Relaxed structures: amorphous SiO2/HfO2 with an oxide layer of 50% Ga and 50% Te

Each slab has the added oxide between SiO2 below and HfO2 above. Learned potentials melted, quenched and relaxed it. DFT then relaxed only its middle, for up to 12 steps.

A slab (Ga4Hf24O110Si24Te4), relaxed in r2SCAN:
166
Lattice="10.5 0 0 0 10.5 0 0 0 29" pbc="T T F"
O 7.487 4.775 5.064
O 4.785 4.361 5.174
O 6.222 2.207 5.337
O 2.153 3.563 5.534
O 9.976 4.324 5.498
O 9.567 6.902 5.529
Si 6.265 3.812 5.623
O 1.538 8.068 5.75
O 0.274 1.742 5.823
Si 8.825 5.439 5.827
O 9.984 9.557 5.918
O 6.051 10.086 5.896
O 8.296 1.01 5.99
Si 0.625 3.317 6.068
Si 3.409 4.463 6.056
O 2.889 5.972 6.078
O 4.306 8.141 6.154
Si 6.728 1.001 6.32
Si 10.488 8.053 6.268
Si 9.77 0.587 6.411
Si 2.859 7.511 6.518
Si 5.507 8.925 6.9
O 6.395 3.799 7.243
O 8.242 5.737 7.314
O 6.797 7.999 7.338
O 0.604 3.731 7.622
O 3.838 4.085 7.59
O 6.477 1.127 7.948
O 0.049 7.833 7.919
O 9.853 0.628 8.018
Si 7.15 6.618 8.131
O 2.609 7.785 8.102
O 4.895 9.647 8.218
Si 5.287 4.387 8.252
O 5.663 5.964 8.319
Si 1.296 8.189 8.93
Si 5.776 0.188 9.149
Si 0.959 3.468 9.153
Si 0.333 0.607 9.307
O 1.305 1.897 9.28
O 1.229 9.76 9.268
O 2.272 4.3 9.53
O 7.754 6.675 9.61
O 5.033 3.859 9.74
O 6.85 9.781 9.987
O 10.288 4.074 10.096
O 4.906 0.97 10.304
O 1.486 7.365 10.324
Si 3.583 4.149 10.435
O 9.998 0.774 10.668
O 3.634 5.664 11.043
Si 7.651 6.329 11.178
O 3.393 2.898 11.41
Si 2.266 6.468 11.408
Si 7.295 9.279 11.476
Si 10.237 4.734 11.587
O 9.159 5.958 11.643
O 8.9 9.182 11.617
Si 4.542 1.768 11.711
O 6.728 5.101 11.696
O 6.967 7.684 11.788
O 1.193 5.402 11.981
Si 9.953 10.343 12.006
O 5.841 2.618 12.212
O 0.901 9.695 12.203
O 6.648 10.26 12.564
O 9.937 3.649 12.682
O 2.886 7.331 12.694
Si 6.163 4.075 12.84
O 3.912 0.947 12.948
O 9.359 0.697 13.261
Ga 1.739 8.73 13.426
O 4.852 4.728 13.54
O 1.518 1.695 13.692
Ga 10.313 2.212 13.688
O 7.355 3.832 13.927
Ga 4.086 6.32 13.871
O 0.572 7.434 13.991
O 5.438 7.529 14.023
Si 2.829 0.933 14.2
Ga 6.975 0.037 14.313
Te 7.221 7.154 14.575
O 2.649 9.805 14.551
Te 0.984 5.895 14.937
O 7.635 8.915 15.007
O 5.268 10.491 15.083
O 9.677 2.933 15.301
O 2.877 6.27 15.404
O 7.345 1.386 15.591
O 3.185 1.595 15.649
Te 7.894 3.221 15.711
Te 4.744 9.086 16.14
O 6.582 6.488 16.188
O 10.488 6.608 16.302
O 6.089 9.534 17.499
O 3.668 9.845 17.475
Hf 2.948 1.281 17.567
O 8.484 2.343 17.725
O 1.194 2.381 17.708
O 1.416 4.993 17.837
O 5.001 1.816 17.874
O 4.986 4.773 17.863
O 8.595 10.317 17.948
O 1.269 10.4 17.886
Hf 6.857 1.003 18.031
O 8.492 5.021 17.959
Hf 3.226 5.952 18.022
O 8.412 7.459 17.976
Hf 10.173 1.106 18.291
Hf 6.687 6.333 18.276
Hf 10.144 6.321 18.278
O 4.727 7.341 18.283
O 2.016 7.477 18.456
O 3.122 2.51 19.349
Hf 4.969 3.437 19.358
Hf 1.393 3.635 19.362
Hf 8.435 3.672 19.433
Hf 8.446 8.894 19.389
Hf 1.431 9.093 19.406
Hf 5.05 9.055 19.356
O 6.774 2.458 19.541
O 10.233 7.857 19.588
O 10.15 2.511 19.731
O 6.689 7.798 19.73
O 3.196 5.051 19.819
O 6.646 10.354 19.8
O 6.703 4.991 19.867
O 10.229 5.032 19.886
O 3.247 9.982 19.922
O 10.204 10.334 19.92
O 1.456 3.848 21.534
O 4.958 3.845 21.533
O 8.453 3.847 21.532
O 1.46 9.098 21.538
O 4.954 9.096 21.532
O 8.455 9.095 21.535
O 1.456 1.125 21.73
O 4.954 1.124 21.731
O 8.456 1.123 21.729
O 1.457 6.376 21.729
O 4.956 6.373 21.727
O 8.456 6.375 21.729
Hf 3.205 0.01 22.02
Hf 6.704 0.011 22.017
Hf 10.206 0.012 22.02
Hf 3.206 5.261 22.015
Hf 6.705 5.261 22.015
Hf 10.205 5.263 22.016
Hf 1.456 2.598 23.119
Hf 4.955 2.599 23.12
Hf 8.454 2.599 23.117
Hf 1.458 7.847 23.121
Hf 4.956 7.848 23.117
Hf 8.456 7.848 23.12
O 3.204 1.452 23.546
O 6.706 1.453 23.541
O 10.205 1.453 23.544
O 3.207 3.893 23.491
O 6.706 3.895 23.493
O 10.203 3.895 23.49
O 3.207 6.7 23.542
O 6.706 6.702 23.541
O 10.207 6.702 23.543
O 3.209 9.143 23.497
O 6.703 9.144 23.491
O 10.205 9.144 23.495

A slab (Ga4Hf24O110Si24Te4), relaxed in r2SCAN:
166
Lattice="10.5 0 0 0 10.5 0 0 0 29" pbc="T T F"
O 8.751 1.072 5.048
O 0.899 1.515 5.164
O 9.747 3.645 5.255
O 7.981 8.925 5.325
O 6.188 0.344 5.525
O 9.071 6.394 5.532
O 3.649 1.097 5.579
Si 9.928 2.061 5.635
Si 7.746 10.481 5.765
O 7.373 4.471 5.904
Si 8.949 4.845 6.037
Si 2.13 1.106 6.163
Si 8.864 7.868 6.207
O 10.311 8.581 6.286
Si 5.07 1.144 6.378
O 5.533 2.681 6.544
O 1.906 10.106 6.739
Si 6.373 3.944 7.054
O 9.815 1.931 7.264
O 2.064 2.247 7.296
O 8.029 0.079 7.371
O 5.334 5.141 7.395
Si 0.784 9.171 7.423
O 9.45 4.824 7.594
O 8.181 7.773 7.692
O 4.922 0.519 7.878
O 1.421 7.861 8.108
Si 9.256 0.728 8.203
O 7.304 3.575 8.348
O 10.433 10.126 8.435
O 3.167 4.187 8.545
Si 4.35 5.271 8.664
O 3.718 6.763 8.743
Si 2.384 2.801 8.76
Si 8.511 4.527 8.887
Si 7.785 7.447 9.204
Si 2.305 7.314 9.325
Si 4.669 0.925 9.422
O 7.782 5.86 9.358
O 0.967 2.859 9.465
O 8.752 1.202 9.642
O 3.307 1.778 9.585
O 6.295 7.95 9.608
O 5.867 1.759 10.096
O 1.575 6.103 10.117
O 9.337 4.03 10.17
O 4.929 5.064 10.207
O 4.48 10.064 10.229
O 8.815 8.073 10.309
O 2.346 8.553 10.363
Si 0.152 3.308 10.747
Si 8.971 1.09 11.236
Si 6.008 7.92 11.225
Si 3.5 9.262 11.225
Si 6.247 2.184 11.625
O 6.635 3.76 11.621
O 10.181 2.068 11.656
O 1.143 4.111 11.725
Si 5.712 5.088 11.652
Si 1.307 5.719 11.662
O 6.563 6.481 11.741
O 4.492 8.065 11.721
Si 8.539 8.822 11.729
O 9.453 10.143 11.724
O 6.946 9.104 11.83
O 7.639 1.457 12.026
O 10.356 6.269 12.103
O 2.934 10.178 12.4
O 5.113 1.802 12.675
O 2.416 6.222 12.689
O 4.966 5.042 13.105
O 8.888 8.089 13.119
Ga 4.115 0.571 13.496
Si 9.97 6.967 13.489
O 0.788 7.792 14.077
Te 0.961 1.564 14.31
O 4.878 9.615 14.363
O 2.841 1.46 14.561
O 9.401 6.012 14.623
Te 2.535 6.858 14.561
Ga 5.683 5.385 14.722
O 2.116 5.147 15.192
O 6.36 7.049 15.17
O 0.877 0.027 15.416
O 7.3 4.607 15.737
O 1.008 2.593 15.826
Hf 8.055 6.588 15.969
Ga 0.428 8.843 15.954
O 4.785 1.157 16.064
O 4.846 4.592 16.154
Te 5.128 9.838 16.199
O 1.769 7.607 16.255
O 9.238 8.268 16.384
O 3.298 9.604 16.76
Hf 2.642 1.223 16.866
Ga 2.398 4.568 16.956
Te 6.268 3.609 17.112
O 3.265 2.992 17.541
O 3.144 6.028 17.859
O 0.686 9.293 17.893
O 8.299 1.509 18.009
O 0.825 4.228 17.97
O 8.009 6.731 18.008
O 0.936 1.446 18.134
O 7.915 4.089 18.206
Hf 2.365 7.981 18.256
O 4.004 0.805 18.54
Hf 9.757 2.871 18.488
Hf 9.532 8.088 18.541
O 0.615 6.866 18.556
O 5.387 4.309 18.815
O 4.329 8.054 18.942
O 6.387 9.715 19.363
Hf 4.024 2.658 19.508
Hf 4.29 5.995 19.612
Hf 0.793 0.225 19.692
Hf 7.724 0.604 19.665
Hf 1.067 5.28 19.746
Hf 7.904 5.563 19.72
O 9.363 9.747 19.652
O 2.388 9.491 19.785
O 2.918 4.341 19.929
O 9.695 4.376 19.919
Hf 4.459 9.879 19.87
O 9.661 1.727 20.193
O 5.927 1.782 20.203
O 6.152 6.536 20.235
O 9.263 6.969 20.243
O 2.441 1.692 20.313
O 2.478 6.846 20.254
O 0.781 0.403 21.854
O 4.282 0.398 21.852
O 7.786 0.397 21.852
O 4.28 5.646 21.856
O 7.782 5.647 21.854
O 0.788 5.654 21.859
O 0.784 2.931 22.045
O 4.283 2.924 22.048
O 7.785 2.924 22.048
O 0.785 8.179 22.048
O 7.785 8.174 22.049
O 4.283 8.173 22.05
Hf 2.531 1.813 22.334
Hf 6.033 1.811 22.335
Hf 9.535 1.811 22.337
Hf 2.533 7.061 22.343
Hf 6.033 7.06 22.339
Hf 9.536 7.062 22.338
Hf 0.785 4.397 23.44
Hf 4.283 4.395 23.439
Hf 7.784 4.395 23.437
Hf 0.785 9.649 23.438
Hf 4.285 9.647 23.436
Hf 7.786 9.646 23.437
O 2.532 0.441 23.806
O 6.033 0.439 23.808
O 9.532 0.44 23.812
O 2.534 5.69 23.819
O 6.032 5.688 23.812
O 9.531 5.689 23.809
O 2.532 3.247 23.863
O 6.034 3.247 23.862
O 9.536 3.248 23.865
O 2.534 8.501 23.866
O 6.035 8.498 23.863
O 9.536 8.498 23.865

A slab (Ga4Hf24O110Si24Te4), relaxed in r2SCAN:
166
Lattice="10.5 0 0 0 10.5 0 0 0 30" pbc="T T F"
O 8.5 3.417 5.192
O 6.526 1.433 5.71
Si 7.221 2.867 6.112
O 3.839 0.305 6.28
O 5.876 3.805 6.325
Si 9.366 3.855 6.582
Si 5.399 0.698 6.677
O 9.153 5.465 6.734
O 0.466 3.497 6.802
O 6.089 9.77 6.944
O 1.533 9.385 7.131
Si 2.679 0.043 7.428
O 3.312 3.668 7.425
O 8.234 2.994 7.464
O 7.688 7.738 7.522
Si 4.943 3.433 7.635
O 1.906 1.447 7.66
Si 1.785 3.06 7.727
O 5.182 1.82 7.867
Si 8.811 6.591 7.855
O 10.291 7.312 8.047
Si 6.584 8.789 8.112
Si 1.046 8.331 8.31
O 5.242 8.067 8.735
O 5.672 4.279 8.815
O 2.461 7.602 8.754
O 3.459 9.999 8.774
O 8.081 5.749 9.052
O 1.367 3.552 9.223
O 7.314 9.8 9.161
Si 3.756 8.474 9.306
O 0.505 9.265 9.524
Si 6.915 4.786 9.726
O 7.468 3.461 10.493
O 3.342 5.231 10.538
Si 2.053 4.16 10.6
O 6.074 5.662 10.805
Si 7.532 9.798 10.765
O 3.81 8.664 10.903
O 7.522 0.856 11.148
Si 0.048 9.015 11.054
O 8.933 9.1 11.161
O 0.794 4.905 11.31
O 5.267 2.123 11.417
O 2.68 2.908 11.448
O 0.575 7.541 11.45
Si 6.893 2.303 11.487
Si 4.635 5.497 11.543
O 6.4 8.87 11.476
Si 4.942 8.452 12.049
O 0.672 10.114 12.065
Si 4.068 2.775 12.304
Si 0.646 6.176 12.316
O 4.665 6.877 12.402
O 4.607 4.285 12.613
O 7.335 2.677 13.008
O 1.998 6.082 13.208
O 9.512 1.294 13.302
O 9.819 6.177 13.254
Si 0.197 0.224 13.493
O 4.741 9.188 13.461
O 3.812 1.949 13.663
Si 8.072 1.597 13.99
O 7.188 0.282 14.106
O 1.432 0.969 14.203
O 10.157 9.488 14.409
Te 2.911 7.17 14.596
Ga 6.134 9.461 14.622
Si 2.682 1.764 14.829
Hf 8.746 6.764 14.785
O 4.199 5.87 14.941
O 7.255 7.981 14.916
O 2.239 3.327 15.182
O 7.479 5.268 15.208
O 8.361 2.225 15.46
Ga 5.695 5.496 15.842
O 1.682 6.118 15.757
O 3.236 0.966 16.116
Si 1.653 4.473 16.145
O 5.773 3.615 16.233
Ga 7.685 3.676 16.203
Ga 9.76 9.435 16.166
O 0.028 4.266 16.323
O 9.84 7.496 16.278
O 5.387 9.372 16.308
O 2.851 8.206 16.44
O 8.179 9.72 16.991
O 0.731 9.616 17.236
O 5.798 6.421 17.384
Hf 1.159 7.645 17.5
Hf 3.734 9.902 17.514
O 2.339 4.452 17.578
Hf 6.572 8.348 17.627
Te 4.57 2.805 17.687
O 8.383 4.406 17.728
Si 9.97 4.551 17.84
O 5.286 1.119 17.904
Te 8.022 0.826 18.374
O 0.237 5.915 18.382
O 4.954 8.747 18.721
O 9.849 0.745 18.774
O 5.85 3.699 18.849
O 2.364 8.644 18.859
O 0.062 3.534 18.957
O 2.848 0.579 19.078
O 7.126 9.859 19.163
O 10.278 8.43 19.306
O 3.397 6.178 19.4
O 7.011 7.173 19.426
Hf 5.383 5.809 19.55
Hf 0.985 10.233 19.45
Hf 1.852 4.857 19.583
O 3.149 3.298 19.761
O 8.07 1.724 20.17
Hf 9.985 2.73 20.744
Hf 3.147 7.965 20.695
Hf 6.408 8.63 20.725
O 1.005 1.355 20.791
Hf 3.13 1.701 20.848
Hf 6.499 2.952 20.778
O 1.317 6.761 20.818
O 5.077 1.632 20.947
Te 9.884 7.429 20.861
O 5.029 7.101 21.01
O 8.374 3.986 21.239
O 1.045 4.071 21.242
O 5.279 4.518 21.154
O 1.541 9.354 21.219
O 8.46 8.938 21.263
O 4.628 9.497 21.256
O 10.108 2.892 22.85
O 3.107 8.136 22.843
O 6.606 8.139 22.847
O 3.105 2.884 22.852
O 6.602 2.888 22.854
O 10.106 8.141 22.851
O 3.108 0.163 23.045
O 6.608 0.167 23.04
O 10.108 0.168 23.037
O 3.106 5.41 23.039
O 6.608 5.414 23.042
O 10.105 5.418 23.048
Hf 1.353 4.299 23.334
Hf 4.856 4.295 23.333
Hf 8.357 4.302 23.335
Hf 1.357 9.55 23.329
Hf 4.858 9.549 23.329
Hf 8.358 9.55 23.33
Hf 3.107 1.633 24.436
Hf 6.608 1.633 24.435
Hf 10.108 1.635 24.432
Hf 3.107 6.883 24.427
Hf 6.607 6.886 24.43
Hf 10.107 6.888 24.436
O 1.353 2.927 24.808
O 4.852 2.928 24.812
O 8.359 2.926 24.805
O 1.359 8.178 24.802
O 4.856 8.178 24.801
O 8.356 8.18 24.803
O 1.355 0.484 24.858
O 4.86 0.486 24.857
O 8.358 0.485 24.858
O 1.359 5.737 24.859
O 4.857 5.737 24.853
O 8.354 5.738 24.864

A slab (Ga4Hf24O110Si24Te4), relaxed in r2SCAN:
166
Lattice="10.5 0 0 0 10.5 0 0 0 29" pbc="T T F"
O 8.848 3.365 5.133
O 1.021 2.878 5.153
O 9.662 0.844 5.284
O 3.728 3.622 5.319
O 1.872 5.429 5.34
O 8.934 8.699 5.281
O 8.555 5.945 5.363
O 5.6 1.878 5.621
O 6.349 4.383 5.615
Si 10.038 2.383 5.673
Si 2.183 3.877 5.749
Si 7.954 4.515 5.879
O 3.03 7.819 5.967
Si 8.817 10.15 6.015
Si 5.149 3.364 6.067
Si 9.135 7.288 6.082
O 4.617 9.996 6.136
O 7.244 10.468 6.132
Si 1.817 6.752 6.295
O 0.26 7.228 6.26
Si 5.798 0.552 6.512
Si 4.233 8.568 6.802
O 5.679 7.827 6.997
O 10.024 2.492 7.301
O 2.139 3.711 7.369
O 8.223 7.359 7.441
O 8.171 4.303 7.495
O 9.385 9.998 7.517
O 4.959 3.397 7.695
O 2.187 6.271 7.807
O 5.723 0.973 8.094
Si 9.48 3.697 8.243
Si 6.803 7.678 8.166
O 0.044 4.913 8.345
O 3.749 8.803 8.316
O 1.15 9.013 8.314
Si 1.66 4.864 8.402
Si 10.202 9.527 8.798
Si 5.341 2.359 8.893
O 6.955 9.011 9.05
O 6.297 6.476 9.13
Si 2.489 8.883 9.283
O 0.021 0.435 9.596
O 9.203 2.84 9.593
O 6.51 3.041 9.818
O 2.026 4.625 9.942
O 9.395 8.615 9.873
O 4.115 2.165 9.97
Si 9.341 1.337 10.241
O 2.194 7.605 10.242
O 8.019 0.377 10.268
O 3.032 10.011 10.337
Si 7.907 9.162 10.412
Si 6.105 6.665 10.725
O 4.571 6.967 11.147
O 7.149 7.826 11.209
Si 6.611 3.65 11.332
O 6.424 5.248 11.409
Si 1.757 4.54 11.537
Si 3.945 2.353 11.588
Si 3.046 7.253 11.581
O 9.872 1.672 11.751
Si 3.824 9.967 11.775
O 5.434 9.858 11.916
O 2.762 3.37 12.009
O 8.054 3.471 12.021
O 0.229 4.175 12.018
O 5.381 2.919 12.143
O 2.258 5.962 12.199
O 8.465 9.514 12.239
O 3.511 0.97 12.345
Si 9.558 3.088 12.502
O 3.111 8.635 12.492
Te 10.326 9.429 12.885
Ga 6.791 9.902 13.143
O 7.056 1.079 13.938
O 10.167 7.965 14.03
O 9.515 2.881 14.101
O 10.259 0.227 14.154
Te 7.656 6.904 14.232
O 6.848 8.59 14.386
O 6.154 5.995 14.75
Ga 8.892 1.33 14.875
Te 1.636 4.083 14.951
O 3.5 4.364 14.988
Te 5.473 1.66 15.107
O 0.913 5.742 15.435
O 6.207 3.208 15.802
Ga 10.4 7.25 15.812
O 8.531 6.933 15.934
O 8.432 0.376 16.248
Hf 4.908 5.243 16.178
O 5.662 0.25 16.277
O 1.598 3.059 16.492
O 3.762 6.704 16.655
O 0.77 8.079 17.125
O 6.467 5.339 17.702
Hf 7.219 10.324 17.696
O 9.249 2.38 17.796
O 6.217 8.488 17.773
O 4.159 4.399 17.851
Hf 2.372 7.179 18.028
O 8.709 8.78 18.044
O 3.519 1.641 18.116
O 9.039 5.337 18.111
O 6.67 1.816 18.162
O 1.576 5.296 18.237
O 3.36 8.99 18.157
Hf 7.73 3.582 18.31
Hf 7.658 7.014 18.303
Hf 2.453 3.448 18.352
Ga 2.629 0.091 18.623
O 0.843 0.114 18.968
Hf 10.129 8.856 19.435
Hf 5.135 1.751 19.547
Hf 10.045 1.775 19.474
Hf 5.073 5.211 19.547
Hf 10.45 5.365 19.529
Hf 4.993 8.676 19.457
O 6.091 10.385 19.515
O 0.902 3.302 19.604
O 0.905 7.267 19.623
O 6.235 3.595 19.783
O 3.665 6.892 19.771
O 6.229 6.94 19.765
O 8.951 0.074 19.959
O 8.859 3.513 20.018
O 8.924 7.065 19.966
O 3.705 0.055 20.113
O 3.671 3.513 20.06
O 10.075 1.775 21.631
O 4.826 5.276 21.65
O 10.075 5.27 21.635
O 4.828 8.772 21.649
O 10.076 8.775 21.633
O 4.828 1.778 21.651
O 2.3 1.774 21.838
O 7.547 1.771 21.834
O 2.301 5.27 21.84
O 7.546 5.272 21.828
O 2.302 8.775 21.84
O 7.547 8.771 21.825
Hf 3.416 0.025 22.132
Hf 8.664 0.021 22.112
Hf 3.418 3.522 22.136
Hf 8.664 3.522 22.113
Hf 3.419 7.023 22.133
Hf 8.666 7.021 22.113
Hf 0.823 1.771 23.221
Hf 6.083 1.77 23.232
Hf 0.827 5.269 23.223
Hf 6.083 5.271 23.229
Hf 0.827 8.773 23.22
Hf 6.085 8.769 23.228
O 4.787 0.025 23.604
O 7.231 0.016 23.646
O 10.031 0.027 23.586
O 4.789 3.526 23.609
O 7.231 3.523 23.646
O 10.033 3.521 23.588
O 1.974 7.022 23.65
O 4.787 7.023 23.609
O 7.232 7.022 23.644
O 10.034 7.023 23.587
O 1.972 0.022 23.653
O 1.975 3.519 23.657

A slab (Ga4Hf24O110Si24Te4), relaxed in r2SCAN:
166
Lattice="10.5 0 0 0 10.5 0 0 0 30" pbc="T T F"
O 0.058 4.29 5.436
O 0.013 8.662 5.428
O 9.067 2.102 5.545
O 8.322 10.027 5.507
O 1.52 6.485 5.679
O 8.272 7.332 5.702
O 6.614 1.457 5.826
O 2.605 4.09 5.801
O 2.578 8.879 5.768
O 8.034 4.657 5.898
Si 9.26 3.594 6.105
Si 9.034 8.709 6.077
Si 8.101 0.973 6.181
Si 1.323 4.971 6.176
Si 1.286 8.006 6.156
O 4.821 10.1 6.191
O 4.25 2.17 6.285
O 4.728 7.453 6.322
O 4.949 4.838 6.624
Si 3.943 8.838 6.618
Si 5.319 1.043 6.681
Si 3.852 3.66 6.713
Si 8.076 6.075 6.705
Si 5.199 6.271 7.328
O 6.773 6.34 7.589
O 9.481 3.463 7.722
O 9.126 8.83 7.702
O 8.233 0.871 7.803
O 1.112 4.947 7.804
O 9.29 6.03 7.787
O 1.049 8.034 7.769
O 3.565 8.89 8.197
O 5.707 0.946 8.271
O 3.523 3.583 8.274
Si 10.117 4.784 8.426
Si 10.39 8.672 8.705
O 4.507 6.543 8.775
Si 7.152 0.854 9.023
O 1.491 1.993 9.05
O 0.313 10.111 9.292
Si 3.851 7.889 9.425
Si 2.809 2.879 9.506
O 10.062 7.694 9.949
O 7.348 2.143 9.993
O 10.025 4.695 10.006
O 7.371 10.048 10.011
Si 0.714 0.971 10.074
O 3.873 1.994 10.316
O 2.594 7.381 10.32
O 4.733 8.819 10.433
O 2.267 4.053 10.509
O 9.859 1.728 10.558
Si 8.433 2.069 11.197
O 1.569 0.648 11.395
Si 9.705 4.674 11.574
Si 9.912 7.649 11.551
Si 7.626 9.839 11.619
Ga 3.153 1.431 11.865
O 8.528 3.565 11.894
Si 2.424 7.236 11.929
O 9.271 6.194 11.988
O 8.865 8.827 11.976
Si 4.695 9.193 12.014
Si 2.095 4.217 12.1
O 7.974 0.84 12.184
O 0.895 7.755 12.246
O 0.489 4.217 12.434
O 6.315 9.192 12.381
O 2.602 5.721 12.494
O 4.14 0.089 12.605
O 3.685 8.031 12.622
O 2.836 3.007 12.895
O 5.774 3.649 13.568
Te 7.485 4.223 14.478
O 8.275 2.574 14.763
O 2.471 8.682 15.017
Te 4.574 3.472 15.105
Te 2.79 0.014 15.21
Te 7.024 8.132 15.229
O 5.128 8.163 15.219
O 3.886 5.314 15.416
Ga 3.556 7.325 15.603
O 4.564 0.327 15.775
O 6.235 3.969 15.983
O 8.848 4.736 16.046
O 9.108 7.979 16.07
O 7.185 9.734 16.316
O 9.805 0.747 16.428
Hf 9.339 2.671 16.603
O 6.854 6.806 16.597
O 2.162 0.094 16.946
O 3.956 3.284 17.226
O 0.592 3.39 17.184
Hf 8.931 6.313 17.237
O 2.716 6.835 17.159
Ga 5.634 10.376 17.224
Ga 3.503 5.109 17.326
Hf 9.162 9.665 17.323
O 5.859 1.368 18.242
O 8.354 2.658 18.234
O 5.445 8.886 18.293
O 10.454 5.992 18.359
O 0.347 8.934 18.363
O 4.871 5.555 18.526
Si 1.213 3.514 18.671
O 2.262 4.842 18.727
Hf 6.351 7.04 18.657
O 8.278 8.1 18.735
O 2.035 2.116 18.931
O 7.855 5.639 18.891
Hf 1.886 10.438 18.92
Hf 1.549 7.126 19.021
O 8.737 0.101 19.091
Hf 4.233 2.335 19.091
O 2.839 8.689 19.263
O 3.729 0.478 19.68
Hf 7.465 1.838 19.8
O 0.138 3.749 19.841
O 5.668 3.106 20.242
Hf 9.334 5.216 20.29
O 5.343 7.215 20.337
Hf 9.573 9.072 20.259
Hf 4.778 9.237 20.305
Hf 4.055 5.316 20.404
O 0.021 7.254 20.522
O 6.309 0.059 20.559
O 0.79 10.151 20.616
O 3.124 3.641 20.846
O 2.526 6.51 20.822
O 7.979 3.749 20.916
O 8.418 1.204 21.62
O 3.51 9.399 21.885
O 0.583 1.759 21.987
O 0.243 5.03 22.029
O 8.493 6.063 22.064
O 8.665 8.893 22.12
O 5.076 5.277 22.18
O 5.98 8.651 22.262
Hf 1.583 3.446 22.426
Hf 6.568 3.758 22.447
Hf 1.869 0.1 22.461
Hf 7.01 10.497 22.529
O 5.873 1.836 22.602
Hf 1.475 6.707 22.683
O 1.017 8.676 22.798
O 2.896 1.996 22.953
Hf 7.147 7.18 23.209
Hf 9.567 1.681 23.372
O 2.511 4.902 23.432
O 8.201 3.177 23.493
Hf 9.356 4.989 23.589
Hf 4.355 8.816 23.664
Hf 9.74 8.96 23.83
O 7.078 5.253 23.895
O 3.059 7.23 23.89
O 8.39 0.138 24.037
O 0.388 0.232 23.982
Hf 4.482 1.587 24.035
O 0.163 3.37 24.014
Hf 4.366 5.49 23.995
O 10.439 6.649 24.075
O 3.16 10.379 24.194
O 5.674 10.397 24.155
O 5.444 7.202 24.428
O 4.813 3.537 24.509
O 8.206 7.938 24.602
